Relaxed structures: KYOS

One point defect at a time was put into KYOS: O vacancy; K vacancy; Y-on-K antisite. The perfect cell has 32 atoms. Its lattice was held, and the atoms relaxed.

A neutral O vacancy in KYOS (Pmm2), 32-atom cell, relaxed in PBEsol (VASP):
{"group": "Fmm2", "cell": {"a": 14.904, "b": 17.139, "c": 13.116}, "sites": [["K", "8c", 0, 0.1236, 0.9032], ["K", "8c", 0, 0.1331, 0.3949], ["K", "16e", 0.2486, 0.124, 0.402], ["O", "4a", 0, 0, 0.0292], ["O", "8b", 0.25, 0.25, 0.0283], ["O", "8c", 0, 0.2484, 0.0287], ["O", "8d", 0.2447, 0, 0.0326], ["S", "16e", 0.1242, 0.125, 0.7239], ["S", "16e", 0.1266, 0.1269, 0.2198], ["Y", "8d", 0.1213, 0, 0.1143], ["Y", "8d", 0.138, 0, 0.6186], ["Y", "16e", 0.1251, 0.2486, 0.609]]}

A neutral K vacancy in KYOS (Pmm2), 32-atom cell, spin-polarized, relaxed in PBEsol (VASP):
{"group": "Fmm2", "cell": {"a": 14.904, "b": 17.139, "c": 13.116}, "sites": [["K", "4a", 0, 0, 0.0207], ["K", "8b", 0.25, 0.25, 0.0267], ["K", "8c", 0, 0.2318, 0.5244], ["K", "8d", 0.2123, 0, 0.5275], ["O", "8c", 0, 0.1263, 0.6735], ["O", "8c", 0, 0.1328, 0.1437], ["O", "16e", 0.2469, 0.125, 0.6551], ["S", "8d", 0.0932, 0, 0.3346], ["S", "8d", 0.1463, 0, 0.8597], ["S", "16e", 0.1264, 0.2448, 0.347], ["Y", "16e", 0.1236, 0.1267, 0.2258], ["Y", "16e", 0.1265, 0.125, 0.7452]]}

A neutral Y-on-K antisite in KYOS (Pmm2), 32-atom cell, spin-polarized, relaxed in PBEsol (VASP):
{"group": "Fmm2", "cell": {"a": 14.904, "b": 17.139, "c": 13.116}, "sites": [["K", "4a", 0, 0, 0.0302], ["K", "8b", 0.25, 0.25, 0.0229], ["K", "8c", 0, 0.2389, 0.0214], ["K", "8d", 0.2385, 0, 0.0323], ["O", "8c", 0, 0.1081, 0.6286], ["O", "8c", 0, 0.1218, 0.1674], ["O", "16e", 0.2403, 0.1232, 0.1583], ["S", "8d", 0.1171, 0, 0.3729], ["S", "8d", 0.1262, 0, 0.8486], ["S", "16e", 0.1239, 0.2383, 0.8376], ["Y", "4a", 0, 0, 0.538], ["Y", "16e", 0.1236, 0.1258, 0.2495], ["Y", "16e", 0.1278, 0.1135, 0.7204]]}
